Relaxed surfaces of Mn2Al (I4/mmm)

Miller indices refer to the conventional cell with roughly a = 2.8 Å, c = 8.9 Å. A slab's termination, or an adsorbate's site, needn't be the most stable one. Unless it was free, the lattice is the bulk crystal's, which may come from another functional.

A (001) slab (4 Al and 8 Mn atoms, net moment 1.8 μB), relaxed in r2SCAN with the first 6 atoms held:
12
Lattice="2.7508 0 0 0 2.7508 0 0 0 33.9188" pbc="T T F"
Mn 1.375 1.375 12.498
Mn 0 0 14.271
Al 1.375 1.375 16.063
Mn 0 0 17.855
Mn 1.375 1.375 19.629
Al 0 0 21.421
Mn 0 0 7.296
Mn 1.375 1.375 8.976
Al 0 0 10.725
Mn 1.375 1.375 23.208
Mn 0 0 24.975
Al 1.375 1.375 26.66

A (109) slab (24 Al and 48 Mn atoms), relaxed in r2SCAN:
72
Lattice="2.7508 0 0 0 26.9767 0 0 0 27.3918" pbc="T T F"
Al 0 0.131 7.229
Mn 1.375 4.531 7.243
Mn 0 17.979 7.221
Mn 0 6.55 8.146
Mn 1.375 20 8.141
Mn 1.375 1.989 8.341
Al 1.375 11.136 8.31
Mn 0 15.445 8.293
Al 0 24.532 8.34
Mn 0 3.943 9.343
Al 1.375 8.498 9.316
Mn 1.375 17.437 9.341
Al 0 21.954 9.318
Mn 0 12.979 9.442
Mn 1.375 26.426 9.358
Al 1.375 5.928 10.393
Mn 0 10.411 10.419
Mn 1.375 14.929 10.447
Al 0 19.414 10.41
Mn 1.375 23.885 10.408
Mn 0 1.425 10.454
Al 1.375 3.394 11.511
Mn 0 7.897 11.505
Mn 1.375 12.396 11.536
Al 0 16.881 11.516
Mn 1.375 21.384 11.501
Mn 0 25.862 11.515
Al 1.375 0.863 12.612
Mn 0 5.363 12.588
Mn 1.375 9.858 12.586
Al 0 14.363 12.611
Mn 1.375 18.855 12.598
Mn 0 23.333 12.585
Mn 0 2.844 13.698
Mn 1.375 7.328 13.692
Al 0 11.837 13.695
Mn 1.375 16.334 13.695
Mn 0 20.813 13.698
Al 1.375 25.311 13.698
Mn 0 0.314 14.805
Mn 1.375 4.808 14.802
Al 0 9.309 14.78
Mn 1.375 13.815 14.808
Mn 0 18.292 14.795
Al 1.375 22.784 14.782
Mn 1.375 2.274 15.885
Al 0 6.777 15.879
Mn 1.375 11.286 15.877
Mn 0 15.764 15.892
Al 1.375 20.266 15.877
Mn 0 24.752 15.857
Mn 1.375 8.746 16.937
Mn 0 22.219 16.946
Al 0 4.244 16.997
Mn 0 13.263 16.985
Al 1.375 17.734 16.983
Mn 1.375 26.737 16.972
Mn 1.375 24.169 17.95
Mn 1.375 6.228 18.047
Mn 0 10.722 18.034
Al 0 1.673 18.075
Al 1.375 15.194 18.075
Mn 0 19.71 18.051
Mn 0 8.182 19.051
Al 1.375 12.615 19.053
Mn 1.375 21.703 19.102
Al 0 26.013 19.081
Mn 1.375 3.622 19.244
Mn 0 17.148 19.252
Mn 0 5.64 20.147
Al 1.375 10.04 20.162
Mn 1.375 19.171 20.173

A (1 0 13) slab (16 Al and 32 Mn atoms, net moment 8.4 μB), relaxed in r2SCAN with the first 21 atoms held:
48
Lattice="2.7508 0 0 -1.3754 18.6657 0 0 0 28.7497" pbc="T T F"
Mn 1.375 4.908 11.877
Al 1.375 16.471 12.135
Mn 0 9.369 12.392
Mn 1.375 2.273 12.667
Al 1.375 13.836 12.924
Mn 0 6.734 13.181
Mn 0 18.303 13.457
Al 1.375 11.201 13.714
Mn 0 4.099 13.971
Mn 0 15.668 14.246
Al 1.375 8.566 14.503
Mn 0 1.464 14.761
Mn 0 13.033 15.036
Al 1.375 5.931 15.293
Mn 1.375 17.495 15.55
Mn 0 10.398 15.825
Al 1.375 3.296 16.083
Mn 1.375 14.86 16.34
Mn 0 7.763 16.615
Al 1.375 0.661 16.872
Mn 1.375 12.225 17.129
Mn 0 2.129 7.235
Mn 1.375 18.158 7.983
Mn 1.375 3.998 8.434
Mn 1.375 15.484 8.814
Mn 1.375 1.289 9.271
Mn 1.375 12.816 9.591
Al 0 5.84 9.733
Mn 0 17.301 10.027
Mn 1.375 10.145 10.336
Al 0 3.119 10.557
Mn 0 14.641 10.835
Mn 1.375 7.545 11.161
Al 0 0.446 11.353
Mn 0 12.001 11.624
Mn 0 5.147 17.4
Al 0 16.666 17.652
Mn 1.375 9.603 17.918
Mn 0 2.51 18.205
Al 0 14.016 18.339
Mn 1.375 7 18.713
Al 0 11.402 19.139
Mn 1.375 18.48 19.069
Mn 1.375 4.391 19.48
Al 0 8.788 19.941
Mn 1.375 1.674 20.282
Al 0 6.153 20.734
Al 0 3.448 21.495

A (109) slab (12 Al and 24 Mn atoms, net moment 1.7 μB), relaxed in r2SCAN with the first 15 atoms held:
36
Lattice="2.7508 0 0 -1.3754 13.4884 0 0 0 27.3861" pbc="T T F"
Al 1.375 3.39 11.511
Mn 0 7.889 11.516
Mn 1.375 12.38 11.505
Al 1.375 0.866 12.603
Mn 0 5.365 12.609
Mn 1.375 9.856 12.598
Mn 0 2.84 13.702
Mn 1.375 7.331 13.69
Al 0 11.83 13.696
Mn 0 0.316 14.794
Mn 1.375 4.807 14.783
Al 0 9.305 14.789
Mn 1.375 2.282 15.875
Al 0 6.781 15.881
Mn 1.375 11.279 15.887
Al 0 0.122 7.22
Mn 1.375 4.517 7.238
Mn 0 6.534 8.141
Mn 1.375 1.98 8.334
Al 1.375 11.038 8.341
Mn 0 3.936 9.343
Al 1.375 8.469 9.335
Mn 0 12.936 9.349
Mn 0 1.426 10.449
Al 1.375 5.917 10.406
Mn 0 10.401 10.415
Mn 1.375 8.737 16.942
Al 0 4.247 16.982
Mn 0 13.26 16.967
Mn 0 10.682 17.968
Al 0 1.683 18.065
Mn 1.375 6.22 18.061
Mn 0 8.2 19.068
Al 1.375 12.538 19.075
Mn 1.375 3.628 19.223
Mn 0 5.625 20.151

A (1 0 11) slab (14 Al and 28 Mn atoms, net moment 6.8 μB), relaxed in r2SCAN with the first 18 atoms held:
42
Lattice="2.7508 0 0 -1.3754 16.0501 0 0 0 28.6601" pbc="T T F"
Mn 1.375 5.472 11.731
Mn 0 9.953 12.026
Al 1.375 14.441 12.338
Mn 1.375 2.879 12.65
Mn 0 7.36 12.944
Al 1.375 11.848 13.256
Mn 1.375 0.286 13.568
Mn 0 4.767 13.862
Al 1.375 9.255 14.174
Mn 0 13.743 14.486
Mn 0 2.174 14.78
Al 1.375 6.662 15.092
Mn 0 11.15 15.404
Mn 1.375 15.631 15.699
Al 1.375 4.069 16.011
Mn 0 8.557 16.323
Mn 1.375 13.038 16.617
Al 1.375 1.476 16.929
Mn 0 2.458 7.23
Mn 1.375 15.91 8.107
Mn 1.375 4.387 8.335
Mn 1.375 13.273 9.064
Mn 1.375 1.725 9.306
Al 0 6.295 9.54
Mn 1.375 10.63 9.942
Mn 0 15.161 10.192
Al 0 3.619 10.5
Mn 1.375 8.068 10.884
Mn 0 12.544 11.121
Al 0 0.988 11.427
Mn 0 5.98 17.234
Mn 1.375 10.429 17.535
Al 0 14.905 17.839
Mn 0 3.385 18.168
Mn 1.375 7.883 18.457
Al 0 12.286 18.641
Mn 0 0.735 19.164
Mn 1.375 5.322 19.35
Al 0 9.727 19.597
Mn 1.375 2.649 20.282
Al 0 7.139 20.518
Al 0 4.478 21.409

A (1 1 12) slab (15 Al and 30 Mn atoms, net moment 1.6 μB), relaxed in r2SCAN with the first 18 atoms held:
45
Lattice="3.8902 0 0 1.9451 12.8417 0 0 0 26.4472" pbc="T T F"
Al 3.89 4.003 11.198
Mn 1.945 8.286 11.203
Mn 3.89 12.562 11.192
Al 1.945 2.235 12.009
Mn 3.89 6.518 12.015
Mn 1.945 10.794 12.003
Al 3.89 0.468 12.821
Mn 1.945 4.751 12.826
Mn 3.89 9.026 12.815
Mn 3.89 2.983 13.638
Mn 1.945 7.258 13.627
Al 3.89 11.542 13.632
Mn 1.945 1.215 14.449
Mn 3.89 5.491 14.438
Al 1.945 9.774 14.444
Mn 1.945 3.723 15.25
Al 3.89 8.006 15.255
Mn 1.945 12.289 15.261
Al 3.89 0.098 7.278
Mn 1.945 4.307 7.25
Mn 1.945 6.828 7.878
Mn 3.89 2.494 8.098
Al 3.89 11.151 8.077
Mn 1.945 0.754 8.776
Mn 3.89 5.051 8.767
Al 1.945 9.35 8.792
Mn 1.945 3.255 9.589
Al 3.89 7.557 9.561
Mn 1.945 11.804 9.623
Mn 3.89 1.48 10.414
Al 1.945 5.765 10.393
Mn 3.89 10.05 10.435
Mn 3.89 1.946 15.995
Mn 3.89 10.517 16.038
Al 1.945 6.241 16.064
Mn 1.945 0.178 16.891
Al 3.89 4.438 16.887
Mn 1.945 8.75 16.874
Mn 1.945 11.269 17.541
Al 1.945 2.627 17.657
Mn 3.89 6.952 17.701
Al 3.89 0.812 18.365
Mn 3.89 9.529 18.415
Mn 1.945 5.156 18.55
Mn 1.945 7.641 19.195

A (1 0 13) slab (16 Al and 32 Mn atoms), relaxed in r2SCAN:
48
Lattice="2.7508 0 0 -1.3754 18.6657 0 0 0 26.6381" pbc="T T F"
Mn 0 2.217 7.271
Al 0 13.753 7.475
Mn 1.375 6.453 7.602
Mn 1.375 18.093 8.052
Al 0 11.064 8.279
Mn 1.375 3.929 8.541
Mn 1.375 15.453 8.822
Al 0 8.37 8.918
Mn 1.375 1.26 9.239
Mn 1.375 12.827 9.517
Al 0 5.733 9.827
Mn 0 17.262 10.062
Mn 1.375 10.17 10.25
Al 0 3.066 10.567
Mn 0 14.652 10.861
Mn 1.375 7.581 11.074
Al 0 0.428 11.33
Mn 0 12.007 11.595
Mn 1.375 4.899 11.894
Al 1.375 16.476 12.16
Mn 0 9.376 12.368
Mn 1.375 2.258 12.654
Al 1.375 13.833 12.935
Mn 0 6.729 13.187
Mn 0 18.309 13.45
Al 1.375 11.204 13.704
Mn 0 4.113 13.984
Mn 0 15.662 14.271
Al 1.375 8.561 14.479
Mn 0 1.472 14.744
Mn 0 13.03 15.044
Al 1.375 5.944 15.307
Mn 1.375 17.457 15.564
Mn 0 10.385 15.778
Al 1.375 3.306 16.071
Mn 1.375 14.868 16.388
Mn 0 7.775 16.577
Al 1.375 0.639 16.811
Mn 1.375 12.211 17.121
Mn 0 5.111 17.398
Al 0 16.668 17.72
Mn 1.375 9.584 17.816
Mn 0 2.444 18.097
Al 0 13.973 18.359
Mn 1.375 6.944 18.588
Mn 1.375 18.584 19.036
Al 0 11.285 19.163
Mn 1.375 4.158 19.368

A (001) slab (8 Al and 16 Mn atoms), relaxed in r2SCAN:
24
Lattice="2.7508 0 0 0 5.5016 0 0 0 35.7109" pbc="T T F"
Al 0 0 7.159
Mn 1.375 1.39 8.946
Mn 1.375 4.112 8.946
Mn 0 0 10.733
Mn 0 2.751 10.707
Al 1.375 1.376 12.486
Al 1.375 4.126 12.486
Mn 0 0 14.285
Mn 0 2.751 14.269
Mn 1.375 1.376 16.057
Mn 1.375 4.126 16.057
Al 0 0 17.856
Al 0 2.751 17.855
Mn 1.375 1.375 19.654
Mn 1.375 4.127 19.654
Mn 0 0 21.441
Mn 0 2.751 21.426
Al 1.375 1.375 23.225
Al 1.375 4.127 23.225
Mn 0 0 25.004
Mn 0 2.751 24.977
Mn 1.375 1.361 26.765
Mn 1.375 4.141 26.765
Al 0 2.751 28.553

A (1 0 11) slab (14 Al and 28 Mn atoms), relaxed in r2SCAN:
42
Lattice="2.7508 0 0 -1.3754 16.0501 0 0 0 26.8413" pbc="T T F"
Mn 0 1.2 7.087
Al 1.375 5.842 7.528
Mn 0 10.244 7.856
Mn 1.375 14.621 8.046
Al 1.375 3.134 8.313
Mn 0 7.62 8.759
Mn 1.375 12.077 9.013
Al 1.375 0.501 9.298
Mn 0 4.967 9.58
Mn 1.375 9.47 9.922
Al 0 13.948 10.221
Mn 0 2.401 10.494
Mn 1.375 6.868 10.823
Al 0 11.347 11.126
Mn 1.375 15.841 11.445
Mn 1.375 4.276 11.721
Al 0 8.751 12.045
Mn 1.375 13.241 12.358
Mn 1.375 1.686 12.642
Al 0 6.168 12.961
Mn 1.375 10.644 13.255
Mn 0 15.154 13.586
Al 0 3.579 13.88
Mn 1.375 8.061 14.2
Mn 0 12.556 14.483
Al 0 0.996 14.797
Mn 1.375 5.471 15.12
Mn 0 9.956 15.396
Al 1.375 14.45 15.714
Mn 1.375 2.879 16.019
Mn 0 7.347 16.347
Al 1.375 11.848 16.62
Mn 1.375 0.277 16.919
Mn 0 4.78 17.261
Al 1.375 9.246 17.544
Mn 0 13.719 17.827
Mn 0 2.126 18.083
Al 1.375 6.614 18.529
Mn 0 11.177 18.796
Mn 1.375 15.551 18.984
Al 1.375 3.905 19.312
Mn 0 8.548 19.755
